FrRuF6 (R-3)

FrRuF6 was modelled from FrOsF6 (R-3; itself a constructed crystal) by replacing Os by Ru.

The geometry is from HSE06 (our DFT code, 480 eV cutoff) under symmetry constraints. Single-point runs followed with r2SCAN+SOC (VASP). Values from r2SCAN (our DFT code) follow a separate relaxation.

Computing times, on virtual CPUs of a shared AMD EPYC server
Method | k-points | One run
HSE06 (our DFT code) | 5×5×5 | 68 s on 6 CPUs
r2SCAN (our DFT code) | 5×5×5 | 62 s on 1 CPU
r2SCAN+SOC (VASP) | 5×5×5 | not given
r2SCAN+rVV10 (our DFT code) | 5×5×5 | 38 s on 1 CPU
SCAN+rVV10 (VASP) | 5×5×5 | not given
HISS (our DFT code) | 3×3×3 | 1.7 min on 1 CPU
One run is the wall time to compute the 8-atom cell from scratch, at fixed geometry with those k-points, plus any analysis of its bands, orbitals and charges, which differs between methods. Semilocal runs correct the energies, forces and stresses of HISS (our DFT code) for a coarse k-mesh, and a single run's time leaves them out.

Bulk FrRuF6 was computed with parallel spins. At its relaxed geometry under PBEsol, the lower of two antiparallel starts ends within 15 meV per magnetic atom, so the true order is left open.

Property | HSE06 | r2SCAN | r2SCAN+SOC
Band gap (eV) | 3.83 | 2.13 | 2.08
Formation energy (eV/atom) | −2.274 | −2.390 | n/a
Spin moment per atom (μB) | 0.38 | 0.38 | 0.37
Volume per atom (Å³) | 20.43 | 18.48 | n/a
Highest TO phonon at Γ (cm⁻¹) | 669 | 647 | n/a

The hybrid HISS in our DFT code disagrees on the band gap, giving 5.02 eV. LDA in the program VASP has no result, as its relaxation didn't settle in 14 steps. The Bethe-Salpeter method HSE06+BSE in the program VASP has no result, as its attraction between an electron and a hole came out nearly as large as the gap, or larger.

At 0 K, HSE06 finds no imaginary vibration at the zone centre. SCAN+rVV10 in the program VASP relaxes the crystal into a higher symmetry, or very nearly so.

The crystal is trigonal (R-3). Its primitive cell in POSCAR format:
FrRuF6
1.0
4.1079 2.3717 2.7963
-4.1079 2.3717 2.7963
0 -4.7434 2.7963
F Ru Fr
6 1 1
Direct
0.7145 0.7545 0.4191
0.2855 0.2455 0.5809
0.4191 0.7145 0.7545
0.5809 0.2855 0.2455
0.7545 0.4191 0.7145
0.2455 0.5809 0.2855
0.5 0.5 0.5
0 0 0